Relaxed structures from a DFT study of the aqueous oxidation of the Ge-H bond of GeH(GeH3)F-H (a cluster model of germanium) by peracetic acid; 3 further explicit waters

They can include metastable forms and fragments. Learned potentials proposed many of the starting structures.

The reactants' complex (2 C, 1 F, 2 Ge, 15 H and 6 O atoms, singlet), relaxed in B3LYP-D4 in a continuum of water:
26
pbc="F F F"
F 2.275 1.885 1.177
Ge 2.713 1.25 -0.488
Ge 2.139 -1.116 -0.444
H 4.216 1.575 -0.553
O -1.9 1.526 0.358
O -1.1 1.39 -0.819
C -1.367 0.269 -1.521
C -0.587 0.253 -2.8
O -2.156 -0.582 -1.16
O -2.802 -1.584 1.378
O -0.163 1.191 2.243
O -0.365 -1.502 2.65
H 1.893 2.168 -1.407
H 2.515 -1.729 -1.805
H 0.638 -1.296 -0.183
H 2.949 -1.792 0.676
H -1.202 1.399 1.096
H -0.25 -0.773 -2.996
H -1.265 0.561 -3.613
H 0.267 0.941 -2.765
H -2.633 -1.119 0.53
H -3.417 -1.009 1.858
H -0.145 0.216 2.418
H 0.728 1.421 1.91
H -1.242 -1.592 2.198
H 0.261 -1.952 2.063

The products' complex (2 C, 1 F, 2 Ge, 15 H and 6 O atoms, singlet), relaxed in B3LYP-D4 in a continuum of water:
26
pbc="F F F"
F 2.816 -0.131 0.493
Ge 1.741 -1.595 0.661
Ge 0.632 -1.45 2.829
H 0.881 -1.189 -1.551
O 0.518 -1.313 -0.627
O -1.193 1.191 0.994
C -2.107 0.46 0.614
C -3.544 0.674 0.992
O -1.911 -0.596 -0.15
O 1.113 1.884 -2.862
O 1.377 -0.813 -3.102
O 1.187 2.063 -0.141
H 2.694 -2.718 0.222
H 0.786 -0.007 3.327
H 1.315 -2.436 3.787
H -0.844 -1.815 2.624
H -0.926 -0.782 -0.332
H -3.861 -0.147 1.655
H -3.67 1.633 1.509
H -4.18 0.636 0.095
H 0.248 2.195 -3.169
H 1.092 1.988 -1.874
H 2.319 -1.001 -3.232
H 1.31 0.178 -3.082
H 1.855 1.388 0.087
H 0.352 1.703 0.233

An intermediate (2 C, 1 F, 2 Ge, 15 H and 6 O atoms, singlet), relaxed in B3LYP-D4 in a continuum of water:
26
pbc="F F F"
F -0.179 -2.604 2.579
Ge -0.637 -2.279 0.759
Ge 1.473 -1.276 0.074
H -1.871 -1.428 1.064
O -1.599 1.068 -0.356
O -0.646 1.971 -0.926
C -0.134 1.514 -2.081
C 0.856 2.485 -2.648
O -0.449 0.452 -2.584
O -1.434 -1.905 -1.511
O -1.15 1.418 2.189
O 0.608 -0.195 3.511
H -0.917 -3.74 0.384
H 1.815 -1.7 -1.365
H 2.58 -1.776 1.025
H 1.408 0.257 0.153
H -1.391 1.19 0.63
H 0.551 2.734 -3.675
H 0.935 3.396 -2.044
H 1.834 1.98 -2.695
H -1.023 -2.532 -2.127
H -1.158 -1.016 -1.834
H -0.888 2.33 2.385
H -0.476 0.847 2.643
H 0.371 -1.114 3.25
H 1.519 -0.078 3.2
